Relaxed point defects in C6SH4Br2 (P21/c)

Each is one defect in a periodic cell, named by the atoms that it adds and removes. Nearby atoms may have rearranged, and its site needn't be the most stable one. Unless it was free, the lattice is the bulk crystal's, which may come from another functional.

Br in place of one H atom (Br25C72H47S12, charge -1, atomic moments summing to 0.7 μB), loosely relaxed in r2SCAN+rVV10:
156
Lattice="0 -11.7668 0 -12.2536 0 -0.5214 0.5947 0 -15.4606" pbc="T T T"
C -7.484 -3.459 -15.802
C -9.656 -0.577 -15.821
C -9.738 -8.359 -15.672
C -1.473 -7.311 -15.536
C -1.397 -3.386 -15.527
H -4.707 -1.307 -15.265
H -4.453 -8.934 -15.167
H -4.391 -4.992 -15.19
H -0.629 -6.938 -14.967
C -2.823 -0.282 -15.022
C -2.554 -7.931 -14.903
C -2.478 -4.02 -14.906
H -0.555 -3.023 -14.947
Br -0.345 -10.633 -14.778
C -7.419 -7.367 -14.512
C -9.665 -4.579 -14.532
C -7.468 -11.352 -14.426
C -7.528 -3.575 -14.423
C -9.566 -0.674 -14.443
C -9.539 -8.381 -14.3
C -8.603 -4.143 -13.753
C -8.392 -7.911 -13.686
C -8.488 -0.2 -13.709
Br -5.88 -6.701 -13.631
Br -11.184 -5.287 -13.631
Br -5.991 -10.669 -13.46
Br -10.976 -1.501 -13.456
Br -6.086 -2.914 -13.387
S -2.817 -0.565 -13.289
S -2.63 -8.138 -13.163
S -2.529 -4.312 -13.176
H -1.649 -11.691 -13.065
Br -10.899 -9.038 -13.14
H -1.367 -7.753 -12.906
H -1.486 -3.535 -12.855
H -8.612 -4.225 -12.673
H -8.261 -7.967 -12.614
H -8.429 -0.31 -12.634
H -2.669 -10.118 -10.975
H -9.62 -9.617 -10.958
H -2.772 -6.179 -11.015
H -2.833 -2.278 -11.037
H -9.97 -5.674 -10.85
H -9.975 -1.663 -10.801
S -8.462 -10.186 -10.59
S -8.767 -6.198 -10.56
S -8.826 -2.31 -10.558
Br -5.19 -8.752 -10.302
Br -5.296 -4.846 -10.328
Br -5.322 -0.911 -10.295
Br -0.236 -3.32 -10.115
Br -0.121 -11.177 -9.995
Br -0.209 -7.225 -10.034
C -2.796 -2.132 -9.965
C -2.677 -9.985 -9.9
C -2.77 -6.042 -9.941
C -3.839 -5.447 -9.281
C -3.844 -1.522 -9.284
C -3.741 -9.372 -9.248
C -1.706 -6.454 -9.153
C -1.709 -2.535 -9.202
C -1.62 -10.406 -9.104
C -8.629 -9.932 -8.87
H -10.554 -8.936 -8.931
C -8.841 -5.967 -8.826
H -10.769 -4.977 -8.77
C -8.828 -2.094 -8.821
H -10.735 -1.072 -8.69
H -6.926 -6.941 -8.559
H -6.917 -3.088 -8.629
H -6.729 -10.89 -8.49
C -9.746 -9.305 -8.309
C -9.928 -5.351 -8.197
C -7.591 -10.396 -8.056
C -7.76 -6.445 -8.075
C -7.729 -2.59 -8.112
C -9.882 -1.467 -8.148
C -3.777 -9.198 -7.876
C -3.873 -5.277 -7.908
C -3.83 -1.328 -7.913
C -1.676 -6.306 -7.776
C -1.637 -2.369 -7.828
C -1.594 -10.253 -7.726
H -4.625 -8.714 -7.401
H -4.724 -4.807 -7.428
H -4.656 -0.832 -7.415
H -0.768 -2.707 -7.275
H -0.822 -6.651 -7.203
C -2.778 -5.713 -7.15
C -2.717 -1.759 -7.18
H -0.745 -10.593 -7.143
C -2.692 -9.642 -7.106
C -9.793 -9.156 -6.931
C -9.902 -5.233 -6.816
C -9.807 -1.342 -6.769
C -7.698 -10.229 -6.687
C -7.794 -6.3 -6.698
C -7.71 -2.444 -6.735
C -8.787 -9.609 -6.087
Br -11.318 -8.352 -6.144
C -8.855 -5.696 -6.034
C -8.733 -1.821 -6.031
Br -11.4 -4.457 -5.934
Br -6.237 -3.121 -5.755
Br -11.212 -0.484 -5.819
Br -6.362 -6.974 -5.66
Br -6.309 -10.883 -5.584
S -2.752 -1.493 -5.454
S -2.784 -9.338 -5.388
S -2.855 -5.465 -5.42
H -1.47 -1.818 -5.209
H -1.694 -6.067 -5.114
H -1.679 -9.995 -4.966
H -8.851 -9.496 -5.01
H -8.866 -5.609 -4.954
H -8.696 -1.705 -4.954
H -3.6 -11.499 -3.445
H -3.17 -7.512 -3.307
H -3.08 -3.53 -3.303
H -10.346 -4.123 -3.088
H -10.552 -11.442 -2.93
Br -0.334 -10.303 -2.869
H -10.528 -8.557 -2.886
S -9.199 -11.582 -2.79
S -9.455 -7.744 -2.76
S -9.069 -3.787 -2.833
Br -6.018 -1.254 -2.664
Br -5.673 -8.889 -2.582
Br -5.552 -5.001 -2.616
C -3.541 -11.661 -2.373
Br -0.617 -6.403 -2.347
Br -0.547 -2.402 -2.308
C -3.162 -7.632 -2.231
C -3.078 -3.672 -2.229
C -4.537 -0.572 -1.674
C -2.499 -11.194 -1.612
C -4.213 -8.244 -1.563
C -4.122 -4.314 -1.575
C -2.1 -7.19 -1.455
C -2.023 -3.227 -1.444
C -9.166 -3.925 -1.089
C -9.2 -11.719 -1.046
C -9.311 -7.825 -1.01
H -7.357 -6.883 -1.044
H -11.129 -4.852 -1.021
H -7.297 -10.708 -0.871
H -11.105 -0.97 -0.897
H -7.232 -2.994 -0.835
H -11.243 -8.745 -0.659
C -10.28 -4.487 -0.453
C -8.141 -7.311 -0.429
C -2.412 -11.368 -0.264
C -8.098 -11.215 -0.344
C -4.503 -0.77 -0.303
C -4.227 -8.417 -0.189
C -4.15 -4.488 -0.202

Br in place of one S atom (Br25C72H48S11, charge +1), loosely relaxed in r2SCAN+rVV10:
156
Lattice="0 -11.7668 0 -12.2536 0 -0.5214 0.5947 0 -15.4606" pbc="T T T"
C -9.69 -4.43 -15.893
C -7.616 -11.153 -15.765
C -7.525 -3.334 -15.793
C -3.608 -4.47 -15.633
C -1.439 -7.365 -15.528
C -3.363 -0.522 -15.507
H -0.303 -10.754 -15.169
H -4.482 -8.875 -15.156
H -4.455 -4.928 -15.133
H -0.594 -6.999 -14.954
H -0.524 -3.142 -15.015
C -2.201 -0.009 -14.956
C -2.544 -7.944 -14.893
C -2.498 -4.021 -14.908
H -4.13 -1.006 -14.914
C -9.679 -8.444 -14.552
C -9.648 -4.543 -14.512
C -9.714 -0.628 -14.536
C -7.637 -11.302 -14.389
C -7.558 -7.403 -14.443
C -7.541 -3.47 -14.416
C -8.622 -7.997 -13.772
C -8.592 -4.081 -13.738
C -8.693 -0.162 -13.728
Br -11.178 -9.214 -13.646
Br -11.125 -5.334 -13.6
Br -11.126 -1.587 -13.636
Br -6.2 -10.643 -13.35
Br -6.107 -6.751 -13.41
Br -6.094 -2.8 -13.388
S -2.593 -4.149 -13.153
S -2.66 -8.113 -13.15
H -0.425 -0.655 -13.103
Br -1.985 -0.121 -13.028
H -1.414 -7.704 -12.864
H -1.286 -3.97 -12.927
H -8.622 -8.098 -12.693
H -8.577 -4.196 -12.66
H -8.698 -0.28 -12.651
H -2.793 -9.993 -11.039
H -2.836 -6.14 -11.04
H -2.822 -2.28 -11.035
H -10.02 -9.423 -10.807
H -10.041 -5.682 -10.806
H -10.047 -1.82 -10.77
S -8.878 -10.091 -10.557
S -8.822 -6.184 -10.558
S -8.797 -2.247 -10.547
Br -5.331 -8.703 -10.334
Br -5.333 -4.782 -10.302
Br -5.287 -0.855 -10.339
Br -0.266 -7.251 -10.109
Br -0.25 -3.359 -10.093
Br -0.242 -11.158 -10.045
C -2.808 -9.93 -9.959
C -2.819 -6.034 -9.962
C -2.797 -2.133 -9.962
C -3.882 -9.348 -9.294
C -3.873 -5.436 -9.279
C -3.848 -1.516 -9.293
C -1.761 -10.39 -9.176
C -1.753 -6.482 -9.197
C -1.734 -2.572 -9.188
C -8.911 -9.905 -8.814
C -8.875 -5.991 -8.816
C -8.856 -2.065 -8.803
H -10.851 -8.937 -8.711
H -10.823 -5.041 -8.723
H -10.805 -1.12 -8.716
H -6.98 -10.857 -8.593
H -6.939 -6.931 -8.584
H -6.917 -2.999 -8.567
C -9.995 -9.31 -8.159
C -9.966 -5.403 -8.166
C -9.951 -1.484 -8.155
C -7.815 -10.384 -8.086
C -7.777 -6.456 -8.084
C -7.757 -2.526 -8.069
C -3.923 -9.22 -7.917
C -3.884 -5.298 -7.901
C -3.867 -1.364 -7.916
C -1.741 -10.291 -7.796
C -1.704 -6.37 -7.816
C -1.691 -2.447 -7.81
H -4.769 -8.746 -7.43
H -4.72 -4.819 -7.402
H -4.702 -0.874 -7.426
H -0.851 -6.74 -7.258
H -0.901 -10.669 -7.223
C -2.84 -9.694 -7.168
C -2.791 -5.773 -7.166
H -0.842 -2.814 -7.243
C -2.782 -1.843 -7.171
C -9.942 -9.199 -6.779
C -9.919 -5.286 -6.786
C -9.913 -1.373 -6.775
C -7.823 -10.247 -6.708
C -7.789 -6.312 -6.706
C -7.776 -2.386 -6.691
C -8.872 -9.648 -6.019
C -8.846 -5.721 -6.023
C -8.84 -1.806 -6.01
Br -11.427 -8.421 -5.869
Br -11.413 -4.526 -5.876
Br -11.411 -0.617 -5.873
Br -6.352 -10.893 -5.7
Br -6.322 -6.951 -5.688
Br -6.308 -3.016 -5.669
S -2.918 -9.498 -5.429
S -2.845 -5.578 -5.425
S -2.843 -1.642 -5.432
H -1.711 -10.024 -5.168
H -1.639 -6.11 -5.169
H -1.659 -2.219 -5.165
H -8.848 -9.537 -4.942
H -8.83 -5.614 -4.945
H -8.828 -1.703 -4.933
H -3.198 -11.479 -3.281
H -3.116 -7.584 -3.306
H -3.136 -3.671 -3.321
H -10.321 -8.084 -3.131
H -10.294 -4.238 -3.103
H -10.262 -0.387 -3.135
S -9.15 -11.465 -2.807
S -9.125 -7.54 -2.848
S -9.135 -3.618 -2.816
Br -0.538 -10.348 -2.6
Br -5.634 -8.932 -2.598
Br -5.659 -4.978 -2.568
Br -0.541 -2.6 -2.397
Br -0.556 -6.488 -2.34
Br -5.609 -1.049 -2.315
C -3.081 -11.567 -2.206
C -3.118 -7.693 -2.228
C -3.122 -3.773 -2.242
C -1.94 -11.092 -1.576
C -4.188 -8.279 -1.561
C -4.188 -4.343 -1.554
C -2.036 -3.353 -1.489
C -2.056 -7.254 -1.449
C -4.075 -0.389 -1.431
C -9.266 -11.658 -1.076
C -9.209 -7.738 -1.11
C -9.201 -3.821 -1.078
H -11.156 -8.688 -1.043
H -11.128 -4.817 -0.996
H -11.163 -0.958 -1.034
H -7.277 -6.795 -0.851
H -7.383 -10.641 -0.787
H -7.283 -2.852 -0.826
C -10.307 -8.329 -0.472
C -10.35 -0.532 -0.454
C -8.122 -7.269 -0.361
C -1.773 -11.166 -0.199
C -4.224 -8.413 -0.183
C -1.991 -3.469 -0.109

Br in place of one S atom (Br25C72H48S11, charge -1), loosely relaxed in r2SCAN+rVV10:
156
Lattice="0 -11.7668 0 -12.2536 0 -0.5214 0.5947 0 -15.4606" pbc="T T T"
C -9.609 -4.416 -15.888
C -9.751 -0.493 -15.892
C -3.538 -8.474 -15.589
C -3.487 -4.521 -15.601
C -1.367 -7.38 -15.521
C -1.28 -3.51 -15.518
H -3.915 -1.228 -15.283
C -1.975 -0.299 -15.285
H -4.362 -8.968 -15.085
H -4.344 -4.96 -15.101
H -0.514 -7.005 -14.966
H -0.42 -3.16 -14.956
C -2.445 -7.986 -14.861
C -2.385 -4.07 -14.865
C -9.676 -8.459 -14.542
C -7.537 -7.441 -14.481
C -9.567 -4.486 -14.504
C -9.706 -0.573 -14.508
C -7.542 -11.368 -14.449
C -7.434 -3.457 -14.44
H -1.824 -0.516 -14.231
C -8.593 -8.024 -13.79
C -8.618 -0.151 -13.758
C -8.497 -4.03 -13.749
Br -11.167 -9.205 -13.633
Br -11.064 -5.223 -13.582
Br -11.222 -1.248 -13.57
Br -6.003 -10.86 -13.482
Br -6.061 -6.811 -13.474
Br -5.961 -2.783 -13.464
S -2.492 -8.168 -13.121
S -2.438 -4.243 -13.122
H -1.4 -7.428 -12.867
H -1.442 -3.388 -12.838
H -8.569 -8.13 -12.713
H -8.485 -4.114 -12.669
H -8.593 -0.253 -12.68
Br -3.031 -0.313 -12.31
H -2.829 -6.162 -11.044
H -2.681 -10.026 -10.942
H -9.987 -9.624 -10.873
H -9.959 -5.563 -10.854
H -3.039 -2.305 -10.798
H -10.044 -1.741 -10.797
S -8.763 -10.099 -10.583
S -8.812 -6.205 -10.576
S -8.869 -2.338 -10.527
Br -5.299 -8.758 -10.379
Br -5.354 -4.857 -10.327
Br -0.233 -7.178 -10.091
C -2.82 -6.043 -9.968
Br -0.351 -3.27 -10.004
C -2.737 -9.861 -9.872
Br -5.547 -1.038 -9.909
Br -0.18 -11.064 -9.82
C -2.967 -2.214 -9.721
C -3.859 -9.311 -9.27
C -3.888 -5.462 -9.295
C -1.744 -6.448 -9.194
C -1.724 -10.286 -9.026
C -1.829 -2.563 -9.015
C -3.991 -1.618 -8.994
C -8.864 -9.878 -8.848
H -10.792 -8.884 -8.821
C -8.873 -6.002 -8.837
H -10.808 -5.023 -8.762
C -8.923 -2.143 -8.786
H -10.818 -1.088 -8.711
H -6.946 -6.959 -8.592
H -6.95 -10.847 -8.547
H -7.042 -3.184 -8.533
C -9.96 -9.26 -8.237
C -9.963 -5.4 -8.196
C -7.796 -10.355 -8.079
C -7.785 -6.481 -8.096
C -9.982 -1.49 -8.148
C -7.854 -2.66 -8.043
C -3.979 -9.156 -7.9
C -3.908 -5.295 -7.921
C -1.703 -6.311 -7.816
C -1.777 -10.16 -7.648
C -1.692 -2.402 -7.645
C -3.913 -1.424 -7.626
H -4.865 -8.71 -7.462
H -4.752 -4.823 -7.43
H -0.84 -6.649 -7.252
C -2.804 -5.729 -7.178
C -2.92 -9.578 -7.091
H -0.788 -2.711 -7.133
H -4.731 -0.956 -7.089
H -0.962 -10.508 -7.024
C -9.956 -9.141 -6.857
C -2.762 -1.836 -6.948
C -9.929 -5.286 -6.815
C -9.931 -1.355 -6.771
C -7.857 -10.213 -6.703
C -7.813 -6.34 -6.719
C -7.855 -2.476 -6.672
C -8.925 -9.605 -6.055
Br -11.45 -8.334 -5.997
C -8.871 -5.741 -6.044
C -8.88 -1.824 -5.997
Br -11.411 -4.511 -5.91
Br -11.38 -0.514 -5.88
Br -6.367 -6.981 -5.678
Br -6.45 -10.886 -5.63
Br -6.409 -3.131 -5.638
S -3.1 -9.327 -5.371
S -2.864 -5.489 -5.444
H -1.674 -6.045 -5.163
S -2.75 -1.597 -5.216
H -1.899 -9.809 -5.01
H -8.946 -9.51 -4.976
H -8.866 -5.64 -4.966
H -1.497 -2.027 -5.001
H -8.86 -1.693 -4.922
H -3.212 -11.238 -3.542
H -3.135 -7.551 -3.269
H -3.011 -3.675 -3.278
H -10.351 -8.211 -3.115
H -10.239 -4.251 -3.084
H -10.428 -0.176 -3.083
Br -0.502 -10.189 -2.856
S -9.182 -7.598 -2.865
S -9.169 -11.549 -2.835
S -9.031 -3.722 -2.833
Br -5.557 -0.99 -2.611
C -3.034 -11.463 -2.5
Br -5.624 -8.918 -2.506
Br -5.536 -4.991 -2.541
Br -0.545 -6.468 -2.354
Br -0.418 -2.625 -2.327
C -3.1 -7.688 -2.195
C -2.996 -3.802 -2.202
C -1.864 -11.081 -1.862
C -3.968 -0.405 -1.747
C -4.136 -8.305 -1.502
C -4.057 -4.382 -1.518
C -2.022 -7.252 -1.439
C -1.919 -3.383 -1.435
C -9.246 -11.698 -1.09
C -9.227 -7.774 -1.121
C -9.108 -3.847 -1.086
H -11.179 -8.712 -1.017
H -11.056 -4.799 -0.979
H -11.204 -0.858 -0.983
H -7.29 -10.802 -0.88
H -7.285 -6.841 -0.905
H -7.176 -2.896 -0.872
C -1.608 -11.365 -0.533
C -10.318 -8.351 -0.463
C -8.14 -11.241 -0.369
C -8.125 -7.305 -0.398
C -8.017 -3.355 -0.362
C -3.765 -0.702 -0.412
H -0.691 -11.043 -0.052
